Relaxed point defects in MgGeO3 (C2/c)

Each is one defect in a periodic cell, named by the atoms that it adds and removes. Nearby atoms may have rearranged, and its site needn't be the most stable one. Unless it was free, the lattice is the bulk crystal's, which may come from another functional.

One interstitial Cl atom (ClGe16Mg16O48, charge -1), loosely relaxed in r2SCAN:
81
Lattice="-8.6198 0 -5.0916 0.9829 -8.931 -5.0684 -0.9829 -8.931 5.0684" pbc="T T T"
O -7.147 -11.317 -7.116
O -6.913 -5.125 -7.119
O -7.147 -8.118 -6.991
Ge -5.44 -8.079 -6.609
Mg -3.642 -11.013 -6.453
Mg -8.343 -9.823 -6.427
Ge -6.511 -12.627 -6.192
Ge -1.708 -8.149 -6.117
O -4.813 -12.616 -5.781
O -5.082 -9.601 -5.709
O -4.839 -6.769 -5.665
O -7.397 -12.817 -4.612
O -3.207 -10.972 -4.593
O -7.392 -3.862 -4.579
O -7.604 -15.624 -4.509
O -7.551 -9.859 -4.496
O -2.53 -8.407 -4.549
O -7.667 -6.671 -4.496
O -7.634 -0.787 -4.478
O -2.894 -5.33 -4.376
Ge -5.829 -9.876 -4.081
Mg -8.846 -11.417 -3.863
Mg -8.656 -8.321 -3.927
Ge -1.203 -5.327 -3.919
Mg -4.127 -12.589 -3.824
Mg 0.699 -8.068 -3.815
Mg -4.005 -6.966 -3.826
Mg -4.075 -3.709 -3.832
Ge -2.087 -10.05 -3.651
Ge -6.997 -14.282 -3.616
Ge -6.953 -5.357 -3.63
O -1.265 -11.921 -3.427
O -5.293 -14.25 -3.208
O -0.418 -9.613 -3.234
O -5.242 -5.337 -3.244
O -5.331 -2.229 -3.223
O -5.514 -17.248 -3.106
O -5.406 -11.217 -3.082
O -5.496 -8.361 -3.116
O -0.543 -6.656 -3.044
O -0.359 -13.746 -2.417
O -3.016 -9.713 -2.094
O -3.064 -0.674 -2.099
O -8.156 -11.248 -1.962
O -8.105 -8.133 -1.966
O -3.271 -6.816 -1.95
O -7.65 -5.281 -1.972
O -3.382 -15.755 -1.926
O -3.3 -12.7 -1.878
O -3.353 -3.663 -1.893
Ge -1.539 -12.615 -1.535
Ge -6.391 -8.128 -1.538
Ge -1.646 -3.509 -1.497
Mg -4.533 -14.255 -1.267
Mg -4.482 -11.077 -1.286
Mg -9.342 -9.71 -1.337
Mg -4.545 -5.328 -1.299
Mg 0.219 -15.377 -1.24
Ge -2.637 -8.215 -1.15
Mg 0.216 -6.562 -1.245
Ge -7.477 -12.567 -1.088
O -0.958 -17.033 -0.695
O -5.772 -12.64 -0.686
O -0.927 -8.241 -0.716
O -0.958 -11.259 -0.617
O -6.052 -9.645 -0.601
O -5.743 -6.823 -0.616
O -1.07 -2.129 -0.638
O -1.233 -4.93 -0.437
O -1.28 -14.031 -0.327
O -3.695 -8.533 0.307
O -3.763 -11.258 0.586
O -3.882 -5.184 0.636
Ge -6.912 -9.791 0.985
Ge -2.213 -4.822 1.08
Mg -5.009 -6.893 1.243
Mg -0.258 -2.308 1.207
Ge -3.148 -9.868 1.406
Cl -1.93 -7.059 1.668
O -1.431 -9.839 1.817
O -1.724 -12.752 2.063

One interstitial Cl atom (ClGe16Mg16O48, charge +1), loosely relaxed in r2SCAN:
81
Lattice="-8.6198 0 -5.0916 0.9829 -8.931 -5.0684 -0.9829 -8.931 5.0684" pbc="T T T"
O -7.079 -11.188 -7.05
O -6.949 -5.096 -7.093
O -7.129 -8.133 -6.977
Ge -5.421 -8.086 -6.581
Mg -3.574 -11.023 -6.396
Mg -8.333 -9.776 -6.412
Mg -8.306 -15.4 -6.25
Ge -6.494 -12.533 -6.149
Ge -6.521 -3.62 -6.122
O -4.79 -12.587 -5.764
O -4.882 -6.737 -5.654
O -4.984 -9.576 -5.625
O -7.395 -12.764 -4.581
O -2.767 -11.22 -4.558
O -2.585 -8.375 -4.611
O -7.419 -3.834 -4.555
O -7.591 -15.599 -4.45
O -7.571 -9.805 -4.481
O -7.745 -6.646 -4.471
O -7.615 -0.765 -4.469
O -2.861 -5.317 -4.41
Ge -5.868 -9.791 -4.059
Ge -1.154 -5.322 -4.016
Mg -8.708 -8.297 -3.915
Mg -4.152 -15.749 -3.787
Mg -4.138 -12.563 -3.825
Mg -8.789 -11.378 -3.824
Mg 0.735 -8.097 -3.81
Mg -4.059 -6.902 -3.826
Mg -4.108 -3.712 -3.829
Mg -8.781 -2.318 -3.845
Ge -2.124 -9.873 -3.689
Ge -7.019 -14.23 -3.577
Ge -7.031 -5.334 -3.601
O -0.436 -9.693 -3.252
O -5.313 -14.179 -3.183
O -5.317 -5.315 -3.21
O -5.296 -2.198 -3.19
O -5.502 -17.228 -3.08
O -5.309 -11.131 -3.144
O -5.531 -8.293 -3.092
O -0.519 -6.654 -3.128
O -0.779 -12.394 -3.015
O -3.05 -9.676 -2.139
O -3.048 -0.691 -2.096
O -8.141 -8.083 -1.953
O -7.885 -5.097 -2.014
O -3.421 -15.709 -1.911
O -3.344 -12.625 -1.9
O -8.095 -11.203 -1.946
O -3.304 -6.81 -1.949
O -3.325 -3.668 -1.935
Ge -1.611 -3.535 -1.562
Ge -6.419 -8.083 -1.519
Ge -1.673 -12.466 -1.399
Mg -4.587 -14.223 -1.257
Mg -4.577 -11.037 -1.29
Mg -9.342 -9.728 -1.307
Mg 0.248 -6.556 -1.28
Mg -4.556 -5.306 -1.302
Ge -2.615 -8.2 -1.2
Ge -2.695 -17.052 -1.107
O -0.916 -8.21 -0.755
O -0.969 -17 -0.725
O -5.795 -12.616 -0.676
O -6.019 -9.578 -0.571
O -5.792 -6.76 -0.601
O -1.015 -2.227 -0.602
O -1.218 -13.972 -0.486
O -1.006 -11.139 -0.541
O -1.262 -4.98 -0.509
O -3.566 -8.602 0.339
O -3.755 -11.317 0.536
O -3.9 -5.148 0.637
Ge -6.891 -9.772 1.013
Ge -2.236 -4.781 0.971
Ge -3.122 -10.002 1.435
Cl -2.321 -7.291 1.453
O -1.423 -9.866 1.868
O -1.683 -12.754 1.986
O -1.515 -5.964 2.154

One interstitial Cl atom (ClGe16Mg16O48, charge +3), loosely relaxed in r2SCAN:
81
Lattice="-8.6198 0 -5.0916 0.9829 -8.931 -5.0684 -0.9829 -8.931 5.0684" pbc="T T T"
O -7.188 -11.178 -6.99
Cl -5.992 -7.515 -7.038
O -7.055 -5.008 -7.038
O -7.431 -7.95 -6.689
Mg -3.709 -11.306 -6.318
Ge -3.562 -8.435 -6.337
Mg -8.104 -15.446 -6.22
Ge -6.604 -12.534 -6.104
Ge -6.578 -3.542 -6.085
O -4.882 -7.08 -5.842
O -4.904 -12.726 -5.694
O -4.816 -9.693 -5.735
O -7.518 -12.772 -4.554
O -2.805 -8.325 -4.641
O -2.781 -11.215 -4.523
O -7.584 -9.744 -4.502
O -7.818 -6.542 -4.451
O -2.953 -5.336 -4.456
O -7.446 -3.744 -4.508
O -7.65 -15.606 -4.319
O -7.609 -0.694 -4.313
Ge -5.845 -9.779 -4.191
Ge -1.241 -5.326 -4.011
Ge -5.877 -0.872 -3.992
Mg -8.784 -8.171 -3.863
Mg -4.13 -12.596 -3.796
Mg -8.858 -11.318 -3.783
Mg 0.524 -8.081 -3.829
Mg -4.124 -3.703 -3.831
Ge -2.268 -9.793 -3.68
Mg -4.089 -6.881 -3.69
Ge -7.072 -5.258 -3.58
Ge -7.097 -14.174 -3.503
O -5.334 -11.119 -3.222
O -0.562 -9.693 -3.209
O -5.522 -8.307 -3.167
O -5.349 -5.317 -3.247
O -5.047 -17.391 -3.095
O -5.372 -14.222 -3.145
O -0.64 -6.649 -3.083
O -5.318 -2.262 -3.133
O -0.756 -12.78 -2.977
O -3.129 -9.59 -2.068
O -8.124 -8.13 -1.953
O -7.975 -5.076 -2.018
O -3.504 -15.82 -1.864
O -3.371 -12.606 -1.896
O -8.113 -11.136 -1.947
O -3.329 -6.732 -1.895
O -3.379 -3.718 -1.895
Ge -6.408 -8.181 -1.581
Ge -1.681 -3.562 -1.463
Ge -1.681 -12.545 -1.419
Mg -4.587 -14.099 -1.288
Mg -4.629 -11.011 -1.339
Mg -4.633 -5.337 -1.292
Mg 0.119 -9.808 -1.239
Mg -9.303 -9.732 -1.227
Mg -0.03 -6.372 -1.19
Ge -2.723 -8.123 -1.084
O -0.822 -16.957 -0.682
O -5.841 -12.616 -0.684
O -5.896 -6.786 -0.701
O -6.043 -9.634 -0.565
O -1.035 -8.136 -0.617
O -1.001 -2.241 -0.59
O -1.325 -14.089 -0.521
O -1.099 -11.204 -0.509
O -1.337 -5.041 -0.428
O -3.846 -11.211 0.537
O -3.594 -8.32 0.512
O -3.939 -5.314 0.701
Mg -5.208 -6.839 1.119
Ge -2.246 -5.237 1.091
Mg -0.267 -2.346 1.293
Ge -3.19 -9.878 1.359
O -1.521 -9.652 1.904
O -1.804 -12.76 2.023
O -1.786 -6.72 2.071
O -3.871 -9.347 3.04
Ge -2.918 -7.714 3.127

One interstitial Cl atom (ClGe16Mg16O48, atomic moments summing to 0.9 μB), loosely relaxed in r2SCAN:
81
Lattice="-8.6198 0 -5.0916 0.9829 -8.931 -5.0684 -0.9829 -8.931 5.0684" pbc="T T T"
O -7.14 -11.299 -7.116
O -6.926 -5.128 -7.112
O -7.144 -8.163 -6.967
Ge -5.432 -8.108 -6.59
Mg -3.6 -11.019 -6.441
Mg -8.354 -9.829 -6.42
Mg -8.334 -15.39 -6.289
Ge -6.497 -12.601 -6.183
Ge -1.7 -8.125 -6.136
O -4.796 -12.581 -5.758
O -5.019 -9.61 -5.651
O -4.863 -6.77 -5.667
O -7.404 -12.819 -4.615
O -2.998 -11.015 -4.556
O -2.578 -8.323 -4.565
O -7.408 -3.86 -4.583
O -7.593 -15.636 -4.475
O -7.568 -9.866 -4.503
O -7.679 -6.668 -4.484
O -7.637 -0.804 -4.475
O -2.885 -5.326 -4.392
Ge -5.862 -9.856 -4.064
Mg -8.656 -8.32 -3.921
Ge -1.191 -5.378 -3.949
Mg -4.109 -12.612 -3.815
Mg 0.734 -8.109 -3.805
Mg -4.057 -6.917 -3.82
Mg -4.069 -3.703 -3.833
Ge -7 -14.274 -3.602
O -1.337 -12.042 -3.623
Ge -2.145 -9.823 -3.613
Ge -6.969 -5.348 -3.625
O -5.297 -14.237 -3.202
O -0.442 -9.668 -3.231
O -5.259 -5.314 -3.242
O -5.323 -2.236 -3.202
O -5.518 -17.268 -3.09
O -5.321 -11.183 -3.115
O -5.527 -8.342 -3.11
O -0.536 -6.704 -3.066
O -0.322 -13.544 -2.514
O -3.06 -9.637 -2.064
O -3.06 -0.674 -2.071
O -8.11 -11.242 -1.995
O -8.116 -8.139 -1.951
O -3.287 -6.784 -1.951
O -7.67 -5.259 -1.961
O -3.392 -15.744 -1.935
O -3.313 -12.696 -1.882
O -3.338 -3.67 -1.891
Ge -1.585 -12.657 -1.49
Ge -6.404 -8.128 -1.522
Ge -1.619 -3.554 -1.537
Mg -4.564 -14.26 -1.267
Mg -4.513 -11.066 -1.276
Mg -9.328 -9.732 -1.343
Mg 0.233 -6.572 -1.254
Mg -4.572 -5.32 -1.303
Ge -7.486 -12.567 -1.087
Ge -2.665 -8.148 -1.092
O -0.966 -17.058 -0.669
O -5.779 -12.635 -0.686
O -0.95 -8.222 -0.691
O -0.999 -2.194 -0.685
O -0.981 -11.274 -0.647
O -6.041 -9.639 -0.584
O -5.766 -6.813 -0.616
O -1.228 -5.011 -0.505
O -1.275 -14.11 -0.391
O -3.681 -8.466 0.382
O -3.769 -11.23 0.581
O -3.905 -5.245 0.622
Ge -6.915 -9.81 0.998
Ge -2.22 -4.932 0.996
Mg -0.238 -11.423 1.221
Mg -5.053 -6.902 1.245
Mg -0.258 -2.351 1.185
Ge -3.155 -9.858 1.424
O -1.433 -9.825 1.808
Cl -1.883 -7.01 1.784
O -1.71 -12.79 2.007

One interstitial Cl atom (ClGe16Mg16O48, charge +2, atomic moments summing to 0.9 μB), loosely relaxed in r2SCAN:
81
Lattice="-8.6198 0 -5.0916 0.9829 -8.931 -5.0684 -0.9829 -8.931 5.0684" pbc="T T T"
O -7.059 -4.993 -7.085
O -7.185 -11.227 -6.973
O -7.539 -8.242 -7.005
Mg -3.626 -11.22 -6.329
Ge -3.589 -8.305 -6.311
Cl -6.28 -7.514 -6.28
Mg -8.17 -15.417 -6.214
Ge -6.553 -12.574 -6.107
Ge -6.577 -3.538 -6.122
O -4.843 -12.695 -5.741
O -4.767 -9.663 -5.68
O -4.511 -6.865 -5.692
O -7.434 -12.852 -4.552
O -2.721 -8.347 -4.628
O -2.768 -11.263 -4.508
O -7.619 -9.738 -4.482
O -7.846 -6.522 -4.478
O -7.431 -3.745 -4.534
O -2.878 -5.238 -4.436
O -7.61 -15.658 -4.346
O -7.644 -0.765 -4.34
Ge -5.852 -9.741 -4.203
Ge -1.179 -5.278 -4.024
Mg -8.811 -8.141 -3.857
Mg -4.133 -3.697 -3.854
Ge -5.934 -0.796 -3.939
Mg -4.131 -12.596 -3.818
Mg -8.729 -11.454 -3.833
Mg 0.565 -8.102 -3.823
Ge -2.266 -9.816 -3.7
Mg -4.011 -6.856 -3.747
Ge -7.055 -5.253 -3.601
Ge -7.041 -14.286 -3.483
O -5.336 -5.298 -3.26
O -5.36 -11.106 -3.246
O -0.578 -9.761 -3.205
O -5.535 -8.282 -3.155
O -5.25 -2.181 -3.156
O -5.32 -14.214 -3.146
O -0.622 -6.626 -3.117
O -5.333 -17.244 -2.999
O -0.743 -12.772 -2.989
O -3.141 -9.619 -2.069
O -3.338 -15.915 -2.002
O -8.143 -11.127 -1.979
O -8.138 -8.125 -1.958
O -7.946 -5.103 -2.036
O -3.122 -0.555 -2.019
O -3.361 -12.611 -1.912
O -3.327 -6.745 -1.909
O -3.353 -3.705 -1.925
Ge -6.42 -8.151 -1.568
Ge -1.66 -3.563 -1.476
Ge -1.673 -12.527 -1.436
Mg -4.657 -11.016 -1.376
Mg -4.54 -14.145 -1.278
Mg 0.099 -9.84 -1.252
Mg -0.051 -6.424 -1.25
Mg -4.605 -5.326 -1.304
Mg -9.289 -9.727 -1.191
Ge -2.77 -8.15 -1.088
O -0.837 -16.976 -0.665
O -5.843 -12.602 -0.715
O -5.893 -6.754 -0.7
O -1.087 -8.134 -0.587
O -1.002 -2.234 -0.601
O -1.258 -14.043 -0.523
O -1.086 -11.215 -0.473
O -6.075 -9.597 -0.528
O -1.319 -5.042 -0.446
O -3.808 -11.264 0.467
O -3.73 -8.341 0.471
O -3.916 -5.32 0.674
Mg -5.218 -6.843 1.143
Ge -2.228 -5.246 1.088
Mg -0.277 -2.359 1.297
Ge -3.437 -9.888 1.371
O -1.742 -12.713 2.024
O -1.822 -9.345 2.036
O -1.715 -6.686 2.062
Ge -2.802 -7.921 3.002
